Relaxed structures: amorphous SiO2/HfO2 with an oxide layer of 75% B and 25% V

Each slab has the added oxide between SiO2 below and HfO2 above. Learned potentials melted, quenched and relaxed it. DFT then relaxed only its middle, for up to 12 steps.

A slab (B6Hf24O110Si24V2), relaxed in r2SCAN:
166
Lattice="10.5 0 0 0 10.5 0 0 0 29" pbc="T T F"
O 7.79 6.24 5.363
O 4.939 6.402 5.415
O 10.41 6.859 5.353
O 6.233 4.165 5.588
O 9.533 4.225 5.694
O 2.525 7.428 5.738
O 0.733 9.463 5.725
O 2.498 0.951 5.903
Si 6.339 5.727 5.918
Si 9.263 5.832 5.946
O 10.414 1.648 6.01
O 7.831 2.153 5.985
O 5.089 1.95 6.147
Si 0.988 7.881 6.074
Si 1.001 0.464 6.351
Si 9.294 2.764 6.419
Si 6.422 2.822 6.456
Si 3.802 6.824 6.53
Si 3.625 1.691 6.815
O 2.949 3.075 7.302
O 6.349 5.993 7.525
O 4.55 7.909 7.495
O 3.467 5.588 7.563
O 9.305 6.053 7.57
O 0.857 7.606 7.676
O 1.061 4.887 7.913
O 0.977 0.293 7.957
O 3.947 0.714 8.048
O 9.174 3.035 8.043
O 6.599 3.22 8.043
O 7.126 8.416 8
Si 2.572 4.368 8.176
Si 5.906 7.375 8.23
Si 0.24 6.236 8.306
O 9.079 9.995 8.688
O 6.504 0.295 8.793
Si 7.905 3.385 9.02
Si 7.565 9.588 9.019
Si 0.057 10.457 9.243
Si 4.997 0.702 9.284
O 2.809 4.076 9.709
O 5.96 7.043 9.819
O 0.161 6.353 9.903
O 7.959 2.003 9.959
O 4.931 2.153 10.022
O 7.776 4.477 10.229
O 10.4 1.235 10.273
O 0.748 9.412 10.279
O 4.486 10.077 10.325
O 3.189 6.704 10.39
O 7.37 9.126 10.553
Si 3.131 5.21 10.861
Si 9.083 1.706 11.051
Si 6.519 7.844 11.105
Si 4.918 2.927 11.444
O 4.442 4.467 11.516
Si 0.611 6.177 11.454
Si 7.72 3.849 11.787
O 1.781 5.128 11.811
Si 1.201 9.116 11.802
Si 4.309 9.499 11.814
O 6.448 2.882 11.995
O 9.138 3.03 11.965
O 5.214 8.184 11.982
O 7.622 7.194 12.07
O 2.73 9.421 12.139
O 8.605 0.605 12.229
O 9.792 5.632 12.191
O 0.83 7.618 12.161
O 4.047 2.07 12.511
Si 8.503 6.18 12.939
O 7.57 4.86 13.033
O 0.339 10.024 12.969
O 4.963 10.437 12.97
B 4.668 1.192 13.348
V 9.376 0.127 13.68
O 8.892 6.797 14.371
O 8.394 9.48 14.353
O 5.014 1.553 14.623
O 9.32 1.437 14.943
O 5.903 7.708 14.904
O 2.66 2.978 15.084
O 1.606 5.106 15.519
O 1.506 7.474 15.461
O 3.247 9.119 15.492
B 5.652 6.549 15.563
Hf 7.831 7.864 15.554
B 1.912 8.797 15.574
B 2.237 3.953 15.876
O 6.876 5.87 15.934
O 0.973 9.748 15.881
O 4.478 6.125 16.073
B 1.755 6.33 16.119
Hf 4.134 2.126 16.198
B 9.136 1.722 16.266
O 8.452 2.793 16.831
O 5.37 3.5 17.021
O 8.984 8.427 17.096
Hf 4.426 9.201 17.061
O 5.255 0.501 17.202
O 9.733 0.986 17.279
O 2.676 3.78 17.257
Hf 7.147 4.404 17.284
O 2.611 1.241 17.366
O 9.228 5.329 17.352
O 6.158 8.216 17.368
O 2.173 6.357 17.463
Hf 1.071 0.055 17.694
Hf 4.051 5.271 17.879
O 2.552 9.087 17.993
O 5.983 5.574 18.443
Hf 9.284 2.355 18.998
V 9.449 5.431 18.969
Hf 9.156 8.402 19.002
Hf 2.543 2.575 19.079
O 3.973 6.929 19.148
Hf 2.034 7.585 19.105
Hf 5.798 0.621 19.194
O 0.73 1.59 19.201
O 0.13 6.814 19.204
Hf 6.047 7.49 19.201
O 7.633 1.416 19.289
O 8.061 4.106 19.264
O 8.052 6.727 19.32
O 4.762 9.357 19.295
O 0.486 9.335 19.409
O 4.115 1.53 19.535
O 0.194 4.162 19.457
O 3.712 4.195 19.573
O 7.419 9.296 19.59
O 2.303 2.841 21.186
O 5.801 2.84 21.185
O 9.301 2.84 21.187
O 2.299 8.091 21.187
O 5.802 8.091 21.189
O 9.301 8.091 21.189
O 2.303 0.116 21.381
O 5.804 0.115 21.381
O 9.301 0.115 21.386
O 2.305 5.366 21.379
O 5.801 5.365 21.382
O 9.302 5.364 21.385
Hf 0.553 4.252 21.67
Hf 4.052 4.251 21.67
Hf 7.551 4.252 21.67
Hf 0.552 9.501 21.673
Hf 4.052 9.503 21.671
Hf 7.552 9.501 21.675
Hf 2.303 1.588 22.769
Hf 5.803 1.586 22.769
Hf 9.302 1.587 22.77
Hf 2.304 6.836 22.769
Hf 5.802 6.836 22.771
Hf 9.303 6.836 22.771
O 0.553 2.878 23.14
O 4.052 2.88 23.142
O 7.548 2.878 23.141
O 0.552 8.126 23.143
O 4.048 8.13 23.141
O 7.551 8.129 23.146
O 0.553 0.439 23.196
O 4.053 0.44 23.195
O 7.551 0.439 23.2
O 0.555 5.686 23.195
O 4.053 5.689 23.198
O 7.551 5.69 23.195

A slab (B6Hf24O110Si24V2), relaxed in r2SCAN:
166
Lattice="10.5 0 0 0 10.5 0 0 0 29" pbc="T T F"
O 7.074 5.351 5.309
O 8.519 3.264 5.38
O 4.987 6.878 5.469
O 9.658 9.838 5.5
O 0.181 1.954 5.648
O 5.812 2.971 5.747
O 0.359 4.674 5.66
O 2.232 6.563 5.739
O 10.15 7.222 5.671
O 7.643 7.976 5.749
O 3.707 4.437 5.783
Si 7.146 3.866 5.977
Si 6.57 6.749 5.959
Si 9.993 3.36 6.071
Si 3.713 6.039 6.131
Si 0.732 6.16 6.24
Si 9.18 8.419 6.176
Si 0.029 0.477 6.3
O 3.584 1.677 6.392
Si 4.358 3.107 6.481
O 1.559 10.446 6.508
Si 2.772 0.63 7.35
O 6.54 6.491 7.547
O 7.267 3.893 7.602
O 9.779 0.637 7.744
O 9.819 3.483 7.682
O 3.912 6.239 7.735
O 9.44 8.628 7.795
O 0.684 6.24 7.87
O 3.672 9.899 7.952
O 4.418 3.445 8.051
O 2.139 1.494 8.578
Si 8.556 4.02 8.557
Si 5.299 6.483 8.559
Si 9.726 9.904 8.82
O 8.817 5.601 8.88
O 5.308 7.998 9.132
Si 10.316 6.173 9.233
Si 4.252 9.204 9.292
Si 4.549 3.905 9.587
O 5.478 5.257 9.615
O 0.631 10.127 9.671
O 8.448 3.096 9.889
O 8.482 9.979 9.877
Si 1.429 1.039 9.96
O 4.978 10.44 10.042
O 10.337 7.586 10.067
O 3.071 8.546 10.179
O 5.05 2.552 10.324
O 0.451 5.088 10.265
O 0.333 2.068 10.512
O 3.256 4.308 10.483
Si 4.364 1.198 10.864
O 2.732 1.033 10.954
Si 9.379 2.502 11.094
Si 8.357 10.115 11.512
Si 10.494 7.871 11.691
Si 3.071 8.054 11.731
O 8.69 1.2 11.805
Si 0.193 4.959 11.879
O 3.463 6.49 11.908
Si 3.148 4.904 12
O 9.665 3.723 12.139
O 9.462 9.06 12.1
O 1.511 8.271 12.158
O 6.906 9.744 12.205
O 10.126 6.417 12.338
O 4.943 1.007 12.353
O 1.645 4.61 12.515
O 4.239 8.938 12.466
Si 5.41 10.02 12.822
O 4.201 4.067 12.988
O 7.705 6.519 14.276
V 4.857 3.219 14.407
O 5.372 10.197 14.443
O 6.494 2.782 14.515
O 5.402 7.006 14.473
O 0.205 5.575 14.839
O 2.558 5.994 14.836
B 6.707 7.323 14.775
O 4.115 1.714 14.861
B 1.474 5.206 15.166
B 4.635 0.473 15.26
Hf 9.116 6.383 15.606
O 6.996 8.341 15.641
O 9.476 1.683 15.657
O 4.643 4.241 15.734
O 9.703 8.245 15.738
O 1.641 4.074 15.913
Hf 4.136 6.522 15.856
Hf 7.652 2.311 16.195
O 8.23 4.349 16.351
O 3.677 8.32 16.547
O 4.338 0.129 16.551
B 10.342 1.219 16.599
O 7.312 0.442 16.864
Hf 8.364 9.037 16.942
B 3.509 9.573 16.953
O 10.017 0.067 17.347
O 0.812 1.933 17.267
O 5.7 6.007 17.306
B 9.047 4.087 17.403
O 8.345 6.951 17.541
O 3.131 5.469 17.628
O 1.364 7.579 17.577
O 10.096 4.928 17.679
O 6.203 2.565 17.784
O 2.503 9.998 17.801
Hf 1.582 4.013 17.878
Hf 4.941 4.183 17.941
O 8.87 2.889 18.045
O 3.368 2.897 18.143
V 0.9 8.95 18.439
O 6.846 8.972 18.533
Hf 6.46 0.518 18.735
O 9.701 8.567 18.756
Hf 6.37 7.021 18.962
Hf 2.748 1.254 19.102
Hf 10.043 1.525 19.141
Hf 9.778 6.509 19.081
Hf 2.905 6.862 19.158
O 4.564 7.827 19.228
O 4.576 0.446 19.512
O 1.147 2.758 19.509
O 1.186 5.531 19.511
O 1.03 0.18 19.597
O 8.243 0.557 19.592
O 4.791 5.227 19.621
O 8.075 5.693 19.645
O 1.467 8.259 19.861
O 2.909 1.442 21.241
O 6.415 1.439 21.241
O 9.912 1.442 21.244
O 2.909 6.693 21.243
O 6.414 6.689 21.238
O 9.915 6.69 21.238
O 2.913 4.163 21.438
O 6.413 4.162 21.431
O 9.914 4.162 21.44
O 2.912 9.415 21.44
O 6.414 9.411 21.434
O 9.912 9.413 21.435
Hf 1.161 0.029 21.727
Hf 4.663 0.027 21.723
Hf 8.163 0.028 21.725
Hf 1.163 5.278 21.727
Hf 4.663 5.277 21.722
Hf 8.163 5.276 21.721
Hf 2.913 2.69 22.827
Hf 6.412 2.691 22.824
Hf 9.912 2.691 22.83
Hf 2.912 7.941 22.828
Hf 6.413 7.939 22.824
Hf 9.912 7.94 22.824
O 1.162 1.396 23.202
O 4.662 1.394 23.196
O 8.163 1.396 23.2
O 4.664 3.836 23.249
O 1.16 6.646 23.201
O 4.665 6.643 23.197
O 8.164 6.645 23.194
O 1.163 3.839 23.254
O 8.159 3.839 23.251
O 1.16 9.088 23.252
O 4.663 9.086 23.251
O 8.161 9.087 23.251

A slab (B6Hf24O110Si24V2), relaxed in r2SCAN:
166
Lattice="10.5 0 0 0 10.5 0 0 0 29" pbc="T T F"
O 1.726 0.815 5.333
O 8.563 4.352 5.386
O 4.494 1.259 5.531
O 8.873 7.211 5.466
O 9.904 9.843 5.454
O 7.326 1.817 5.657
O 9.898 2.016 5.691
O 2.766 3.223 5.714
O 5.592 3.574 5.938
Si 0.227 0.651 5.995
Si 2.967 1.622 6.025
Si 8.208 5.837 6.042
O 6.58 5.995 5.995
Si 8.563 2.838 6.072
Si 5.797 2.002 6.199
O 1.761 5.754 6.218
Si 9.53 8.482 6.281
Si 2.728 4.519 6.668
Si 5.654 4.928 6.803
O 0.451 7.987 6.835
O 4.114 5.325 6.929
Si 1.43 6.865 7.37
O 8.553 8.902 7.495
O 0.432 0.506 7.611
O 2.876 1.287 7.619
O 8.64 5.703 7.613
O 8.455 3.114 7.686
O 5.712 1.647 7.77
O 2.737 7.598 8
O 4.388 9.789 7.999
O 2.188 3.916 8.083
O 6.353 4.644 8.25
Si 7.969 4.474 8.46
Si 1.719 0.686 8.594
O 0.811 6.047 8.622
Si 5.378 0.371 8.726
Si 3.377 8.821 8.809
O 6.681 10.021 8.913
Si 8.082 9.222 8.992
O 2.127 9.76 9.207
Si 1.667 4.855 9.304
O 9.168 10.133 9.749
O 7.778 7.871 9.817
O 1.287 1.501 9.939
O 8.263 4.577 10.046
O 4.186 8.291 10.072
O 4.99 0.791 10.252
O 0.598 4.134 10.335
O 2.886 5.305 10.259
O 7.519 1.297 10.958
Si 8.632 0.157 11.198
O 5.46 2.989 11.294
Si 5.957 1.46 11.432
Si 7.546 7.883 11.439
Si 0.976 1.101 11.489
Si 8.144 5.035 11.613
Si 4.475 8.155 11.65
O 5.991 7.626 11.768
O 9.938 0.812 11.861
Si 3.15 5.572 11.854
O 8.429 6.597 11.895
V 0.55 4.03 12.044
B 5.536 4.111 12.032
O 8.061 9.335 11.954
O 1.905 10.467 12.076
O 3.354 7.109 12.165
O 1.234 2.514 12.334
O 6.749 4.68 12.293
O 9.38 4.245 12.407
O 4.377 4.737 12.391
O 4.25 9.475 12.501
O 1.686 5.185 12.559
O 6.008 0.983 12.956
Si 3.073 10.345 13.214
O 3.625 1.296 13.596
V 5.224 1.6 14.548
O 5.382 3.155 14.459
O 6.825 8.217 14.524
O 2.524 9.606 14.527
O 8.91 9.928 14.602
B 9.586 0.469 14.747
O 10.332 1.499 14.778
O 4.684 7.131 14.779
B 5.556 8.172 14.946
O 1.762 3.74 15.385
O 6.8 1.065 15.522
O 2.97 5.724 15.456
B 3.751 6.787 15.712
O 5.187 9.291 15.706
B 2.875 4.411 15.86
O 4.261 1.207 16.109
Hf 7.412 9.368 16.096
Hf 3.279 9.865 16.336
Hf 0.632 2.531 16.418
B 7.461 1.678 16.592
O 3.808 3.853 16.674
O 3.55 7.567 16.861
O 8.585 0.96 16.962
O 1.92 1.074 17.038
O 9.27 9.124 17.088
O 7.027 2.8 17.219
O 7.115 7.666 17.244
O 1.477 9.219 17.222
O 0.307 6.841 17.512
Si 0.12 8.418 17.554
O 9.839 3.198 17.701
Hf 3.522 2.243 17.833
O 6.732 10.248 17.99
O 1.797 3.359 18.055
O 3.741 10.386 18.36
O 5.262 5.766 18.749
Hf 3.805 7.032 18.826
Hf 8.771 10.384 18.811
Hf 6.872 6.991 19.035
O 5.131 2.061 19.142
Hf 6.798 3.289 19.11
Hf 1.683 10.307 19.142
O 10.45 0.966 19.178
O 0.008 8.81 19.188
Hf 0.411 3.039 19.37
O 5.242 8.347 19.428
Hf 5.479 10.372 19.415
O 2.486 5.657 19.547
Hf 0.666 6.495 19.468
O 7.638 5.094 19.644
O 7.842 1.635 19.715
O 2.432 1.626 19.753
O 10.283 4.902 19.824
O 2.532 8.484 19.757
O 7.918 8.714 19.774
O 1.298 3.376 21.353
O 6.548 3.376 21.36
O 1.296 6.877 21.355
O 6.546 6.878 21.36
O 1.296 10.375 21.355
O 6.545 10.377 21.36
O 3.827 3.377 21.553
O 9.075 3.377 21.557
O 3.825 6.876 21.554
O 9.073 6.88 21.558
O 3.824 10.377 21.554
O 9.073 10.378 21.557
Hf 2.713 1.627 21.837
Hf 7.962 1.628 21.845
Hf 2.714 5.125 21.838
Hf 7.964 5.128 21.844
Hf 2.712 8.626 21.838
Hf 7.96 8.628 21.847
Hf 0.051 3.377 22.941
Hf 5.299 3.375 22.944
Hf 0.049 6.877 22.941
Hf 5.297 6.875 22.944
Hf 0.049 10.376 22.941
Hf 5.296 10.376 22.945
O 1.344 1.627 23.309
O 6.593 1.626 23.317
O 1.345 5.125 23.309
O 6.593 5.126 23.314
O 1.344 8.627 23.312
O 6.592 8.627 23.319
O 4.152 1.627 23.367
O 9.404 1.628 23.37
O 4.153 5.126 23.368
O 9.405 5.129 23.369
O 4.151 8.627 23.366
O 9.404 8.629 23.37

A slab (B6Hf24O110Si24V2), relaxed in r2SCAN:
166
Lattice="10.5 0 0 0 10.5 0 0 0 29" pbc="T T F"
O 9.453 1.031 5.334
O 2.692 1.472 5.346
O 0.976 9.902 5.326
O 9.105 8.671 5.533
O 3.424 9.337 5.519
O 3.265 4.152 5.569
O 4.354 6.725 5.592
O 8.498 3.562 5.715
Si 9.963 10.041 5.845
Si 2.359 10.477 5.941
O 0.69 3.065 5.964
O 5.934 4.643 6.004
Si 9.647 2.476 6.129
Si 2.338 2.895 6.096
O 8.193 6.123 6.059
Si 4.397 5.188 6.207
Si 4.208 8.184 6.339
Si 7.524 4.675 6.444
O 5.645 8.907 6.618
Si 8.807 7.499 6.666
O 10.143 7.243 7.529
O 9.979 10.101 7.468
O 2.252 0.192 7.573
O 9.347 2.107 7.692
O 2.799 2.696 7.653
O 3.351 7.867 7.692
O 7.481 0.161 7.819
O 3.961 5.355 7.775
O 7.769 8.031 7.773
Si 6.704 9.219 7.803
O 7.533 4.379 8.03
Si 9.003 0.622 8.249
Si 2.952 1.328 8.518
Si 3.072 6.487 8.528
O 1.5 6.109 8.661
O 4.458 0.77 8.781
O 9.904 4.765 8.762
Si 10.459 6.303 8.784
O 5.959 9.214 9.245
Si 8.469 4.239 9.325
O 9.173 0.26 9.834
O 2.175 1.636 9.912
Si 5.287 0.004 9.963
O 8.185 2.791 9.964
O 3.647 6.805 9.967
O 9.972 7.049 10.142
O 6.381 1.057 10.497
O 8.251 5.17 10.632
Si 7.31 2.153 11.178
O 4.448 10 11.226
Si 9.274 6.208 11.337
Si 9.425 0.254 11.432
Si 1.529 1.77 11.366
Si 4.16 6.52 11.442
O 5.791 6.452 11.42
O 0.492 0.572 11.621
O 0.745 3.154 11.705
O 3.57 5.04 11.797
O 6.484 3.216 12.041
O 8.432 1.38 12.115
O 0.01 5.576 12.191
O 8.3 7.03 12.301
O 9.162 9.403 12.303
O 2.711 1.627 12.508
O 3.685 7.617 12.497
Si 6.74 6.738 12.713
Si 0.694 4.292 12.877
B 3.447 4.444 13.008
Hf 4.691 9.286 13.038
O 6.197 8.059 13.426
Si 6.14 3.89 13.502
O 2.173 4.345 13.543
O 5.979 0.255 13.648
O 6.778 5.369 13.579
O 4.512 3.946 13.687
Si 9.425 8.962 13.845
O 0.446 8.414 14.009
V 2.429 1.044 14.131
O 10.231 4.012 14.188
O 3.147 10.041 14.276
O 0.76 1.069 14.415
O 6.82 2.954 14.613
O 9.161 10.4 14.656
Hf 7.247 1.057 14.81
O 8.551 7.957 14.794
B 0.897 7.487 14.933
O 2.133 7.019 14.967
O 3.09 2.087 15.338
B 10.176 0.692 15.393
O 9.334 1.892 15.752
V 10.126 3.454 15.849
B 9.046 7.362 15.93
O 5.273 5.922 16.023
O 10.45 7.075 15.953
B 2.561 2.736 16.446
O 1.207 3.083 16.378
Hf 3.533 6.701 16.432
O 0.277 0.125 16.504
O 6.494 0.565 16.493
O 4.833 8.268 16.794
O 9.393 4.467 16.919
O 8.295 7.096 17.015
O 2.182 5.377 17.368
O 3.279 2.939 17.534
O 2.279 8.034 17.482
O 3.308 0.214 17.634
Hf 6.182 6.706 17.638
Hf 5.411 9.977 17.689
Hf 1.503 9.795 17.766
O 6.68 4.593 18.112
Hf 0.833 6.7 18.145
O 10.465 8.552 18.42
O 6.773 8.672 18.412
O 4.441 6.21 18.497
B 6.122 3.71 19.035
Hf 3.156 4.801 19.14
Hf 3.523 1.604 19.188
O 9.687 2.99 19.187
Hf 8.539 4.668 19.168
O 9.737 6.252 19.242
Hf 8.591 8.194 19.196
O 5.164 0.54 19.33
O 4.822 3.437 19.326
O 1.387 0.294 19.523
O 8.727 10.235 19.455
O 7.306 6.533 19.677
Hf 9.943 1.198 19.8
O 2.135 3.102 19.822
O 7.128 3.161 19.799
O 1.915 6.35 19.758
O 3.263 1.386 21.387
O 8.513 1.386 21.389
O 3.262 4.88 21.385
O 8.512 4.882 21.39
O 3.261 8.385 21.383
O 8.51 8.384 21.388
O 0.735 1.389 21.584
O 5.984 1.381 21.577
O 0.733 4.884 21.581
O 5.984 4.878 21.582
O 0.733 8.385 21.583
O 5.983 8.38 21.579
Hf 1.852 3.137 21.871
Hf 7.102 3.13 21.87
Hf 1.847 6.634 21.867
Hf 7.098 6.63 21.871
Hf 1.849 10.136 21.869
Hf 7.1 10.132 21.87
Hf 4.517 1.38 22.971
Hf 9.765 1.385 22.974
Hf 4.513 4.878 22.971
Hf 9.765 4.883 22.974
Hf 4.511 8.379 22.968
Hf 9.762 8.383 22.973
O 3.221 3.134 23.347
O 8.471 3.134 23.347
O 3.217 6.635 23.338
O 8.467 6.637 23.345
O 3.219 10.131 23.342
O 8.468 10.134 23.345
O 0.413 3.136 23.4
O 5.663 3.127 23.396
O 0.409 6.633 23.396
O 5.658 6.628 23.395
O 0.41 10.136 23.395
O 5.661 10.13 23.392

A slab (B6Hf24O110Si24V2), relaxed in r2SCAN:
166
Lattice="10.5 0 0 0 10.5 0 0 0 29" pbc="T T F"
O 9.097 1.572 5.234
O 8.231 4.339 5.322
O 7.171 6.848 5.324
O 8.261 9.441 5.38
O 0.413 10.182 5.623
Si 9.341 0.075 5.885
Si 8.939 3.014 6.026
O 5.529 4.785 5.994
Si 7.1 5.345 6.004
Si 7.196 8.347 6.012
O 5.653 8.899 6.03
O 3.192 10.084 5.975
O 5.599 0.946 6.208
O 2.897 3.779 6.447
O 10.487 3.394 6.537
Si 4.717 10.113 6.595
Si 1.708 10.411 6.607
O 1.726 1.472 7.045
O 7.702 2.66 7.049
Si 1.526 3.075 7.111
Si 4.393 4.19 7.053
Si 6.295 1.896 7.346
O 9.164 0.213 7.503
O 7.702 8.119 7.541
O 7.541 5.536 7.564
O 5.116 2.912 7.749
O 1.435 9.415 7.863
O 4.487 10.1 8.204
O 4.138 5.215 8.286
O 6.744 0.899 8.538
Si 7.386 6.855 8.508
O 1.603 3.578 8.644
Si 8.28 0.438 8.823
O 5.848 6.997 9.007
O 9.019 1.79 9.393
Si 1.321 8.863 9.393
O 0.501 7.483 9.492
O 10.2 5.049 9.583
Si 5.078 5.654 9.56
O 8.417 6.894 9.712
Si 4.032 9.733 9.668
O 2.89 8.582 9.755
Si 0.945 4.112 10
O 8.477 9.836 9.99
O 6.199 4.553 10.067
Si 9.906 6.513 10.177
O 0.557 9.849 10.46
O 3.395 0.462 10.609
O 5.362 9.637 10.626
Si 9.382 2.34 10.856
O 0.382 2.906 10.891
O 1.904 4.984 10.943
O 4.246 5.919 10.91
Si 9.603 10.078 11.166
O 8.303 3.434 11.287
Si 6.994 4.336 11.482
Si 4.529 0.068 11.728
O 9.419 1.046 11.822
O 9.908 6.516 11.803
Si 3.216 5.101 11.86
O 7.436 5.765 12.069
O 3.643 3.582 12.27
O 9.318 9.127 12.42
O 5.157 1.342 12.477
O 6.159 3.681 12.682
Si 8.725 6.241 12.9
O 4.241 9.48 12.868
Si 4.852 2.846 13.071
O 3.071 5.967 13.21
B 8.403 8.866 13.398
O 8.23 7.561 13.722
O 9.152 5.223 14.073
O 7.618 9.779 14.079
Hf 5.402 9.562 14.425
O 0.891 5.631 14.504
O 4.646 2.719 14.651
Si 2.424 6.011 14.687
B 10.126 5.505 15.008
B 10.467 1.351 15.126
O 9.327 2.1 15.08
O 3.755 0.159 15.214
O 1.279 1.726 15.161
O 2.56 7.521 15.333
O 4.917 7.894 15.299
O 10.258 10.477 15.426
O 6.173 0.437 15.617
O 3.215 5.022 15.693
Hf 8.177 0.662 15.824
B 3.707 8.025 15.886
Hf 1.897 0.13 16.16
Hf 4.749 1.701 16.343
O 9.866 5.729 16.31
O 6.957 2.299 16.771
B 3.066 4.329 16.854
O 3.574 8.871 16.993
O 4.226 3.65 17.323
O 2.984 1.185 17.437
O 1.913 4.301 17.571
O 8.476 0.248 17.755
O 9.806 8.321 17.806
O 6.31 8.565 17.754
O 0.759 0.238 17.933
B 7.32 2.987 17.858
O 1.651 7.218 18.038
Hf 10.354 6.295 18.119
O 5.408 0.453 18.194
O 6.761 4.207 18.196
V 4.777 9.227 18.335
V 9.857 9.675 18.72
O 8.133 2.506 18.887
O 9.963 4.408 18.922
O 8.451 6.449 19.118
O 4.673 7.533 19.106
Hf 4.766 3.938 19.317
Hf 7.099 0.63 19.421
Hf 2.141 0.812 19.414
Hf 1.551 4.037 19.539
Hf 6.796 7.585 19.513
O 3.254 9.517 19.466
O 3.201 2.655 19.634
O 3.367 5.347 19.637
Hf 2.668 7.32 19.647
Hf 8.114 4.495 19.725
O 8.438 9.486 19.778
O 0.586 9.486 20.01
O 0.732 2.231 20.051
O 5.917 2.383 20.088
O 6.171 5.672 20.098
O 0.905 5.995 20.09
O 5.952 9.456 20.091
O 1.986 0.621 21.68
O 7.238 0.629 21.687
O 1.988 4.125 21.681
O 7.238 4.119 21.687
O 1.987 7.623 21.685
O 7.237 7.623 21.686
O 4.71 0.624 21.876
O 9.959 0.623 21.876
O 4.71 4.122 21.88
O 9.96 4.124 21.878
O 4.711 7.622 21.88
O 9.959 7.624 21.879
Hf 0.574 2.374 22.162
Hf 5.827 2.373 22.172
Hf 0.575 5.874 22.168
Hf 5.824 5.872 22.169
Hf 0.575 9.373 22.166
Hf 5.824 9.375 22.167
Hf 3.238 0.622 23.265
Hf 8.49 0.623 23.27
Hf 3.238 4.121 23.268
Hf 8.49 4.122 23.271
Hf 3.239 7.622 23.269
Hf 8.489 7.623 23.27
O 1.944 2.374 23.635
O 7.195 2.376 23.65
O 1.944 5.873 23.643
O 7.195 5.874 23.642
O 1.944 9.377 23.64
O 7.195 9.377 23.64
O 4.385 2.371 23.694
O 9.638 2.372 23.691
O 4.386 5.871 23.694
O 9.636 5.873 23.694
O 4.385 9.373 23.691
O 9.636 9.373 23.694

A slab (B6Hf24O110Si24V2), relaxed in r2SCAN:
166
Lattice="10.5 0 0 0 10.5 0 0 0 29" pbc="T T F"
O 8.393 4.509 5.181
O 8.244 7.063 5.171
O 7.973 9.884 5.255
O 0.347 5.81 5.392
O 7.394 2.097 5.523
O 5.726 4.216 5.656
O 3.001 4.612 5.685
Si 9.213 5.822 5.707
O 9.852 1.128 5.859
Si 8.248 0.815 6.031
Si 7.237 3.66 5.959
Si 8.273 8.459 6.012
O 0.649 3.451 6.102
Si 1.443 4.853 6.195
O 4.195 2.248 6.292
Si 4.308 3.884 6.379
O 9.821 8.393 6.449
Si 0.405 1.994 6.739
O 1.873 1.411 6.99
O 9.158 5.789 7.334
O 1.326 9.439 7.259
Si 3.43 1.327 7.38
O 7.431 8.527 7.428
O 3.8 10.243 7.484
O 7.784 0.582 7.585
O 7.485 3.846 7.572
O 1.698 5.361 7.726
Si 0.031 8.687 7.852
O 4.382 4.26 7.983
O 3.086 7.684 8.046
O 10.147 2.132 8.135
Si 2.68 9.255 8.107
Si 8.338 4.94 8.43
Si 7.905 9.722 8.466
Si 1.965 6.646 8.665
O 0.535 7.417 8.722
O 9.495 9.501 8.796
O 3.798 1.893 8.852
Si 4.631 3.222 9.239
O 7.369 5.795 9.347
O 9.341 4.191 9.418
O 6.061 2.555 9.585
Si 9.648 2.614 9.585
O 6.816 10.267 9.578
O 2.533 9.532 9.717
O 5.12 6.689 10.005
O 8.415 1.709 10.059
O 2.516 6.197 10.123
Si 6.88 1.287 10.196
Si 6.689 6.716 10.44
O 4.149 4.155 10.467
O 7.56 8.106 10.596
Si 3.974 5.763 10.682
O 0.104 2.567 10.887
Si 2.864 9.504 11.3
O 4.08 0.06 11.523
O 6.44 1.109 11.752
O 6.766 6.496 12.077
O 1.384 9.339 12.063
O 8.468 3.69 12.229
Si 10.044 3.13 12.313
O 4.229 5.955 12.283
Si 7.379 8.035 12.272
O 3.431 8.275 12.275
Si 5.431 0.05 12.462
O 6.043 3.87 12.65
O 0.589 4.28 12.718
O 6.262 9.158 12.672
B 7.357 3.538 13.049
O 1.639 6.572 13.127
Si 1.986 8.141 13.074
O 8.685 7.976 13.173
O 10.027 1.936 13.415
V 4.771 4.794 13.442
O 3.112 4.239 13.691
Si 1.621 5.034 13.703
O 4.933 0.63 13.879
O 7.442 3.024 14.293
B 8.957 7.795 14.585
O 1.788 8.749 14.59
O 5.411 5.389 14.853
Hf 8.91 1.942 14.982
O 9.908 8.807 15.031
O 9.267 6.53 15.129
O 7.578 0.336 15.166
B 4.752 0.557 15.221
O 1.165 4.978 15.206
O 7.564 8.173 15.258
B 0.674 9.014 15.337
O 4.262 1.579 15.941
O 5.117 9.82 15.867
O 9.667 3.484 16.004
V 6.992 9.53 16.021
O 3.704 6.772 16.149
Hf 10.258 5.513 16.473
O 9.823 0.957 16.566
O 0.945 9.664 16.608
O 1.369 6.989 16.847
B 0.521 0.444 16.91
B 2.738 7.293 16.872
Hf 5.34 5.872 17.026
O 5.862 3.873 17.323
O 5.95 7.865 17.516
O 1.26 1.314 17.649
O 7.777 9.572 17.574
O 5.935 0.702 17.771
Hf 4.694 2.285 17.783
Hf 10.149 2.804 17.903
O 1.106 4.339 17.869
O 2.953 8.263 17.892
O 9.552 7.369 18.012
Hf 4.708 9.408 18.049
O 9.13 4.569 18.183
O 6.976 5.902 18.382
O 3.524 0.415 18.497
O 3.979 5.545 18.483
Hf 0.842 8.102 18.491
O 8.31 2.184 18.603
Hf 7.751 7.828 18.828
O 3.108 2.836 19.011
Hf 7.398 4.068 19.073
Hf 7.175 0.663 19.323
Hf 2.423 4.746 19.269
O 0.847 9.871 19.542
Hf 2.063 1.11 19.554
O 5.856 2.599 19.561
O 1.331 6.57 19.724
O 0.5 2.448 19.812
O 5.643 9.556 19.821
O 8.426 9.704 19.86
O 6.948 7.076 20.622
O 9.39 7.818 20.766
O 8.65 3.933 20.925
O 3.635 4.41 21.139
O 6.266 1.028 21.248
Hf 10.06 9.94 21.213
O 3.652 1.03 21.299
O 8.973 1.133 21.276
O 6.163 4.475 21.258
O 3.702 7.88 21.263
O 0.881 4.503 21.482
Hf 0.211 6.499 21.465
Hf 5.142 2.756 21.634
Hf 10.31 2.701 21.741
Hf 5.248 6.29 21.665
O 0.953 0.844 21.806
O 0.974 8.447 22.012
Hf 5.049 9.969 21.977
Hf 7.824 7.711 22.336
O 5.848 8.238 22.466
Hf 7.735 4.403 22.66
O 9.127 6.136 22.672
Hf 7.603 1.09 22.813
Hf 2.429 4.505 22.784
O 8.563 9.611 22.775
Hf 2.528 1.226 22.945
Hf 2.669 7.852 22.921
O 6.496 2.842 23.143
O 3.775 2.827 23.175
O 3.854 6.118 23.184
O 6.697 6.077 23.162
O 1.399 6.261 23.226
O 1.298 2.835 23.347
O 8.971 2.76 23.294
O 3.23 9.807 23.37
O 5.986 0.147 23.552
